Relaxed structures from a DFT study of In on P's site at the P core of the perfect 60° dislocation in InP (F-43m)

They can include metastable forms and reference structures, such as a clean host or a free molecule. Learned potentials proposed many of the starting structures, and made any amorphous part.

Carriers that the clean core traps (288 In and 288 P atoms, charge -2, net moment 1.3 μB), relaxed in r2SCAN:
576
Lattice="19.6787 -20.5315 -0.9592 23.5939 20.5315 0.4259 0 0 16.707" pbc="T T T"
P 23.929 -3.846 -0.064
In 19.051 -2.976 -0.067
In 26.344 -2.985 -0.06
P 16.71 -3.884 0.041
P 21.71 -7.257 0.124
P 29.091 -7.186 0.136
In 24.117 -6.405 0.09
P 31.582 -3.561 0.08
P 21.515 -17.53 0.211
In 23.972 -16.657 0.203
P 24.137 -14.089 0.224
In 26.584 -13.255 0.229
P 26.643 -10.669 0.191
In 21.776 -9.817 0.2
In 29.079 -9.797 0.215
In 16.907 -6.422 0.209
In 31.52 -6.21 0.19
P 11.423 -0.634 0.241
In 16.799 -16.684 0.27
P 16.947 -14.128 0.34
In 19.34 -13.243 0.264
P 19.377 -10.686 0.263
In 14.62 -9.853 0.4
P 14.551 -7.323 0.411
In 34.212 -2.88 0.4
P 12.243 -10.718 0.539
In 12.064 -3.087 0.456
In 9.826 -6.618 0.645
P 42.154 -0.465 0.577
In 37.489 0.426 0.595
P 35.032 -0.413 0.662
P 7.41 -7.331 0.771
P 9.804 -4.13 0.803
P 38 2.953 0.771
In 5.357 -2.93 0.932
In 35.851 7.295 0.894
In 33.437 4.058 0.952
P 33.435 6.569 1.013
P 6.043 -0.446 1.142
In 1.325 0.468 1.104
P 31.072 3.216 1.133
In 31.014 10.684 1.114
In 8.573 0.385 1.162
P 9.214 2.898 1.193
In 28.654 7.363 1.203
P 28.614 9.887 1.223
In 11.797 3.608 1.278
P 11.774 6.254 1.255
P 26.308 6.423 1.316
In 14.189 7.211 1.321
P 14.208 9.825 1.257
P 21.485 9.812 1.345
In 16.644 10.674 1.325
In 23.882 10.694 1.314
P 16.727 13.256 1.324
P 23.951 13.251 1.348
In 26.342 14.158 1.303
P 16.858 2.952 1.445
In 26.453 3.874 1.372
P 19.115 6.387 1.385
In 21.519 7.249 1.376
In 19.171 14.095 1.365
P 19.408 16.656 1.429
P 26.545 16.706 1.396
In 21.861 17.548 1.436
P 14.922 -0.559 1.468
P 24.107 2.96 1.477
In 19.265 3.822 1.475
In 17.263 0.402 1.631
P 22.157 -0.464 1.72
P 29.309 -0.421 1.703
In 24.524 0.425 1.71
In 31.454 0.815 1.852
P 20.279 -3.851 2.041
In 22.662 -2.989 1.999
P 27.675 -3.8 2.064
In 15.501 -3.007 2.111
In 30.124 -2.885 2.106
P 25.373 -7.243 2.19
In 20.487 -6.402 2.206
In 27.797 -6.374 2.207
P 17.934 -17.569 2.349
In 20.351 -16.661 2.305
P 20.521 -14.101 2.347
In 22.938 -13.232 2.313
P 22.99 -10.667 2.29
P 30.278 -10.721 2.317
In 25.413 -9.816 2.272
P 18.108 -7.279 2.297
P 32.73 -7.159 2.302
In 15.796 -13.243 2.439
In 18.186 -9.826 2.355
In 35.203 -6.384 2.449
P 15.804 -10.703 2.477
In 13.361 -6.484 2.513
P 13.222 -3.963 2.522
P 35.399 -3.81 2.497
In 11.047 -9.914 2.644
In 37.911 -2.995 2.561
P 11.015 -7.406 2.715
P 38.589 -0.491 2.678
In 41.028 0.429 2.671
In 34.027 0.654 2.792
In 6.285 -6.44 2.877
In 8.776 -3.175 2.92
In 36.931 3.903 2.874
P 6.375 -3.905 3.002
P 34.541 3.145 3.016
P 37.006 6.436 2.967
In 32.25 7.37 3.119
P 2.454 -0.425 3.189
In 4.92 0.466 3.225
P 5.478 2.996 3.25
In 29.917 4.057 3.23
P 32.216 9.885 3.186
P 9.527 -0.734 3.282
In 7.99 3.797 3.277
P 8.105 6.383 3.281
P 29.855 6.571 3.28
In 10.571 7.191 3.331
In 27.441 10.734 3.323
In 13.006 10.752 3.33
In 13.558 0.258 3.431
P 13.14 2.839 3.389
P 15.452 6.367 3.426
In 25.113 7.28 3.407
P 17.862 9.808 3.419
P 25.066 9.832 3.396
In 20.281 10.666 3.434
P 27.479 13.271 3.379
In 22.779 14.115 3.444
P 27.643 3.011 3.466
In 15.556 3.78 3.501
P 22.734 6.395 3.467
In 17.874 7.233 3.463
P 20.364 13.231 3.451
P 23.013 16.672 3.517
In 25.431 17.594 3.495
P 20.517 2.965 3.582
In 22.898 3.838 3.553
P 18.54 -0.46 3.762
P 25.754 -0.467 3.831
In 20.914 0.422 3.775
In 28.085 0.494 3.755
P 23.93 -3.846 4.113
In 19.051 -2.976 4.11
In 26.344 -2.985 4.117
P 16.71 -3.884 4.218
P 21.71 -7.257 4.301
P 29.09 -7.186 4.312
In 24.117 -6.405 4.267
P 31.581 -3.562 4.257
P 21.515 -17.531 4.387
In 16.799 -16.684 4.447
In 23.972 -16.657 4.38
P 24.137 -14.09 4.401
In 26.584 -13.256 4.405
In 19.341 -13.243 4.441
P 19.377 -10.686 4.439
P 26.642 -10.67 4.368
In 21.776 -9.816 4.377
In 29.079 -9.797 4.392
In 16.906 -6.422 4.386
In 31.519 -6.211 4.367
P 11.423 -0.634 4.415
P 16.947 -14.128 4.516
In 14.62 -9.853 4.577
P 14.551 -7.323 4.588
In 12.062 -3.086 4.632
In 34.21 -2.879 4.577
P 12.242 -10.718 4.716
In 9.826 -6.618 4.821
P 42.154 -0.465 4.754
P 35.03 -0.411 4.839
In 37.488 0.426 4.771
P 7.41 -7.331 4.948
P 38 2.953 4.947
P 9.803 -4.13 4.979
In 5.357 -2.93 5.109
In 33.437 4.057 5.128
In 35.851 7.295 5.071
P 33.435 6.568 5.19
P 6.044 -0.446 5.318
In 8.574 0.386 5.339
In 1.325 0.468 5.28
P 31.073 3.214 5.309
In 31.014 10.684 5.291
P 9.214 2.898 5.37
P 11.774 6.254 5.432
In 28.654 7.363 5.38
P 14.208 9.825 5.433
P 28.613 9.887 5.4
In 11.797 3.608 5.455
In 26.452 3.874 5.548
P 26.308 6.423 5.492
In 14.189 7.211 5.498
P 21.485 9.811 5.522
In 16.644 10.674 5.502
In 23.882 10.693 5.49
P 16.727 13.255 5.501
P 23.951 13.251 5.525
In 19.171 14.095 5.542
In 26.342 14.157 5.48
P 14.921 -0.559 5.645
P 16.858 2.953 5.621
P 19.115 6.387 5.561
In 21.519 7.249 5.552
P 19.408 16.655 5.606
P 26.545 16.706 5.573
In 21.861 17.548 5.613
P 24.107 2.96 5.653
In 19.265 3.822 5.652
In 17.262 0.402 5.808
P 22.157 -0.464 5.897
P 29.309 -0.421 5.881
In 24.524 0.425 5.886
In 31.454 0.814 6.033
P 20.279 -3.851 6.218
P 27.675 -3.8 6.24
In 22.662 -2.989 6.176
In 15.501 -3.007 6.288
In 30.124 -2.885 6.283
In 25.413 -9.816 6.449
P 25.373 -7.243 6.367
In 20.487 -6.402 6.383
In 27.797 -6.374 6.383
P 17.934 -17.569 6.526
In 20.351 -16.661 6.481
P 20.521 -14.101 6.523
In 22.938 -13.232 6.49
P 22.99 -10.667 6.467
P 30.278 -10.721 6.493
In 18.186 -9.826 6.532
P 18.108 -7.279 6.474
P 32.73 -7.159 6.479
In 15.797 -13.243 6.616
In 35.203 -6.384 6.626
P 15.804 -10.703 6.654
In 13.361 -6.483 6.69
P 13.222 -3.963 6.699
P 35.4 -3.81 6.673
In 37.912 -2.995 6.738
In 11.047 -9.914 6.821
In 41.028 0.429 6.848
P 11.015 -7.406 6.892
P 38.589 -0.49 6.854
In 34.028 0.655 6.971
In 6.285 -6.44 7.054
In 8.776 -3.175 7.097
In 36.931 3.903 7.05
P 37.006 6.436 7.144
P 6.374 -3.905 7.178
P 34.541 3.145 7.193
In 32.25 7.37 7.295
P 2.454 -0.425 7.366
In 4.92 0.465 7.401
P 5.478 2.995 7.426
In 29.917 4.057 7.406
P 32.216 9.885 7.363
P 9.527 -0.734 7.459
In 7.99 3.797 7.454
P 8.105 6.383 7.458
P 29.855 6.57 7.457
In 10.571 7.19 7.507
In 27.441 10.734 7.5
In 13.006 10.751 7.507
In 13.559 0.258 7.609
P 13.14 2.839 7.566
P 27.643 3.011 7.642
P 15.452 6.367 7.603
P 22.734 6.394 7.644
In 17.874 7.233 7.64
In 25.113 7.28 7.584
P 17.862 9.808 7.596
P 25.066 9.831 7.573
In 20.281 10.666 7.611
P 20.364 13.231 7.628
P 27.479 13.271 7.556
In 22.779 14.115 7.621
In 15.556 3.78 7.678
In 22.898 3.838 7.73
P 23.013 16.672 7.694
In 25.431 17.594 7.672
P 20.517 2.965 7.759
P 18.54 -0.46 7.938
In 28.083 0.493 7.932
P 25.753 -0.467 8.007
In 20.914 0.422 7.951
P 23.929 -3.846 8.289
In 19.051 -2.976 8.286
In 26.344 -2.985 8.294
In 24.117 -6.405 8.444
P 16.71 -3.884 8.394
P 31.581 -3.562 8.434
P 26.643 -10.669 8.544
P 21.71 -7.257 8.478
P 29.09 -7.186 8.489
In 31.52 -6.211 8.543
P 21.515 -17.531 8.564
In 16.799 -16.684 8.623
In 23.972 -16.657 8.557
P 24.137 -14.089 8.578
In 26.584 -13.255 8.582
In 19.34 -13.243 8.618
P 19.377 -10.686 8.616
In 21.776 -9.817 8.554
In 29.079 -9.797 8.569
In 16.907 -6.421 8.562
P 11.423 -0.634 8.593
P 16.947 -14.128 8.693
In 14.62 -9.853 8.754
P 14.551 -7.323 8.764
In 12.063 -3.086 8.809
In 34.212 -2.88 8.754
P 12.243 -10.718 8.893
P 42.154 -0.465 8.931
In 37.489 0.426 8.948
In 9.826 -6.618 8.998
P 35.032 -0.413 9.016
P 7.41 -7.331 9.124
P 38 2.953 9.124
P 9.804 -4.13 9.156
In 35.851 7.295 9.248
In 5.357 -2.93 9.286
In 33.437 4.057 9.306
P 33.435 6.568 9.367
P 6.043 -0.446 9.495
In 8.573 0.385 9.516
In 1.325 0.468 9.457
P 9.214 2.898 9.547
P 31.072 3.215 9.486
In 31.014 10.684 9.468
In 11.796 3.608 9.632
P 11.774 6.254 9.609
In 28.654 7.362 9.557
P 14.208 9.825 9.61
P 28.614 9.887 9.577
In 26.452 3.874 9.725
P 19.115 6.387 9.738
P 26.308 6.423 9.669
In 14.189 7.211 9.675
In 21.519 7.249 9.729
P 21.485 9.811 9.699
In 16.644 10.674 9.678
In 23.882 10.693 9.667
P 16.727 13.255 9.677
P 23.951 13.251 9.702
In 19.171 14.095 9.719
In 26.342 14.158 9.657
P 26.545 16.706 9.749
P 14.922 -0.559 9.822
P 16.858 2.953 9.798
P 24.107 2.96 9.83
In 19.265 3.822 9.829
P 19.408 16.656 9.783
In 21.861 17.548 9.79
In 17.262 0.402 9.985
P 22.157 -0.464 10.074
P 29.309 -0.421 10.057
In 24.524 0.425 10.063
In 31.455 0.814 10.206
P 20.279 -3.851 10.395
P 27.675 -3.8 10.417
In 22.662 -2.989 10.353
P 25.373 -7.243 10.544
In 15.501 -3.007 10.465
In 30.124 -2.885 10.46
P 22.99 -10.667 10.644
In 25.413 -9.816 10.626
In 20.487 -6.402 10.56
In 27.797 -6.374 10.56
P 17.934 -17.569 10.702
In 20.351 -16.661 10.658
P 20.521 -14.101 10.7
In 22.938 -13.232 10.667
P 30.278 -10.721 10.67
In 18.186 -9.826 10.709
P 18.108 -7.279 10.651
P 32.73 -7.159 10.656
In 15.797 -13.243 10.793
P 15.804 -10.702 10.83
In 35.203 -6.383 10.803
In 13.361 -6.483 10.867
P 13.223 -3.963 10.876
P 35.399 -3.81 10.851
In 37.911 -2.995 10.915
In 11.047 -9.914 10.998
P 38.589 -0.49 11.032
In 41.028 0.429 11.025
P 11.015 -7.406 11.069
In 34.028 0.655 11.145
In 6.285 -6.44 11.231
In 36.931 3.903 11.227
In 8.776 -3.175 11.273
P 37.006 6.436 11.321
P 6.374 -3.905 11.355
P 34.541 3.145 11.37
P 2.454 -0.425 11.543
In 32.25 7.37 11.473
P 32.216 9.885 11.54
P 9.527 -0.734 11.636
In 4.921 0.465 11.579
P 5.478 2.996 11.603
In 7.99 3.797 11.63
In 29.917 4.057 11.584
P 8.105 6.383 11.635
P 29.855 6.57 11.634
P 13.14 2.839 11.742
In 10.571 7.191 11.684
P 25.066 9.832 11.75
In 27.441 10.734 11.676
In 13.006 10.752 11.683
P 27.479 13.271 11.733
In 13.559 0.258 11.785
P 27.643 3.011 11.819
P 15.452 6.367 11.779
P 22.733 6.395 11.821
In 17.874 7.233 11.817
In 25.113 7.28 11.761
P 17.862 9.808 11.773
In 20.281 10.666 11.788
P 20.364 13.231 11.805
In 22.779 14.115 11.797
In 25.431 17.594 11.849
P 20.517 2.966 11.936
In 15.556 3.78 11.855
In 22.898 3.838 11.906
P 23.013 16.672 11.87
P 18.54 -0.46 12.115
In 20.914 0.422 12.128
In 28.085 0.493 12.109
P 25.754 -0.467 12.184
P 23.93 -3.846 12.466
In 19.051 -2.976 12.463
In 26.344 -2.985 12.47
In 24.117 -6.405 12.62
P 16.71 -3.884 12.571
P 31.581 -3.562 12.611
P 21.515 -17.531 12.741
In 23.972 -16.657 12.734
P 26.642 -10.67 12.721
In 21.776 -9.816 12.731
In 29.079 -9.797 12.745
P 21.71 -7.257 12.654
P 29.09 -7.186 12.666
In 16.907 -6.421 12.739
In 31.519 -6.211 12.72
In 16.799 -16.684 12.8
P 24.137 -14.089 12.754
In 26.584 -13.255 12.759
In 19.341 -13.243 12.794
P 19.377 -10.686 12.793
P 11.424 -0.635 12.769
P 16.947 -14.128 12.87
In 14.62 -9.853 12.931
P 14.551 -7.323 12.942
In 34.21 -2.879 12.931
In 12.063 -3.087 12.986
P 12.243 -10.718 13.07
P 42.154 -0.465 13.108
In 37.488 0.426 13.125
In 9.826 -6.618 13.175
P 35.03 -0.411 13.192
P 7.411 -7.331 13.301
P 9.804 -4.13 13.333
P 38 2.953 13.301
In 35.851 7.295 13.425
In 5.358 -2.93 13.463
In 33.438 4.057 13.482
P 33.435 6.568 13.543
In 1.325 0.468 13.634
In 31.014 10.684 13.645
P 6.045 -0.446 13.672
In 8.575 0.387 13.693
P 9.214 2.9 13.724
P 31.073 3.214 13.663
In 28.654 7.363 13.733
In 11.797 3.608 13.808
P 11.774 6.255 13.785
P 26.308 6.423 13.846
P 14.208 9.826 13.787
P 28.614 9.887 13.753
In 23.882 10.694 13.844
In 26.342 14.158 13.833
In 26.452 3.874 13.902
P 19.115 6.387 13.915
In 14.189 7.211 13.851
In 21.519 7.249 13.906
P 21.486 9.812 13.876
In 16.644 10.674 13.855
P 16.727 13.255 13.854
P 23.951 13.251 13.878
In 19.171 14.095 13.895
P 26.546 16.706 13.926
P 14.921 -0.559 13.999
P 16.858 2.953 13.975
P 24.107 2.96 14.007
In 19.265 3.822 14.006
P 19.409 16.655 13.959
In 21.862 17.548 13.966
P 29.309 -0.421 14.234
In 17.262 0.402 14.161
In 24.524 0.425 14.24
P 22.157 -0.464 14.25
In 31.454 0.814 14.385
In 22.662 -2.989 14.53
P 20.279 -3.851 14.571
P 27.676 -3.8 14.594
In 15.501 -3.007 14.641
In 30.124 -2.885 14.636
P 25.373 -7.243 14.72
In 20.487 -6.402 14.737
In 27.797 -6.374 14.737
In 20.351 -16.66 14.835
In 22.938 -13.232 14.843
P 22.99 -10.666 14.82
P 30.278 -10.721 14.847
In 25.413 -9.816 14.803
P 18.108 -7.279 14.827
P 32.73 -7.159 14.833
P 17.934 -17.569 14.879
P 20.521 -14.101 14.877
In 18.186 -9.827 14.886
In 15.797 -13.243 14.969
P 15.804 -10.703 15.007
In 13.361 -6.483 15.044
In 35.203 -6.384 14.979
P 35.4 -3.81 15.027
P 13.222 -3.963 15.052
In 37.912 -2.995 15.092
In 11.047 -9.914 15.175
P 11.015 -7.406 15.246
P 38.589 -0.49 15.208
In 41.028 0.429 15.201
In 34.028 0.655 15.324
In 6.285 -6.439 15.408
In 36.931 3.903 15.404
P 6.375 -3.905 15.532
In 8.777 -3.174 15.45
P 34.541 3.145 15.547
P 37.006 6.436 15.497
In 32.25 7.37 15.649
P 2.454 -0.425 15.719
P 32.216 9.885 15.716
P 9.529 -0.733 15.812
In 4.921 0.465 15.755
P 5.478 2.996 15.78
In 7.99 3.797 15.808
In 29.917 4.057 15.76
P 8.105 6.383 15.812
P 29.855 6.571 15.81
P 13.14 2.839 15.919
In 10.571 7.191 15.861
In 25.113 7.28 15.937
P 17.862 9.808 15.949
P 25.066 9.832 15.926
In 27.441 10.734 15.853
In 13.006 10.752 15.86
P 27.479 13.271 15.91
In 13.56 0.258 15.963
P 27.643 3.011 15.996
In 15.556 3.78 16.032
P 15.452 6.367 15.956
P 22.734 6.395 15.997
In 17.874 7.233 15.994
In 20.281 10.666 15.964
P 20.364 13.231 15.981
In 22.779 14.115 15.974
P 23.013 16.672 16.047
In 25.431 17.594 16.025
P 20.517 2.965 16.113
In 22.898 3.838 16.083
P 18.54 -0.46 16.292
In 20.914 0.422 16.305
In 28.083 0.494 16.285
P 25.753 -0.467 16.361
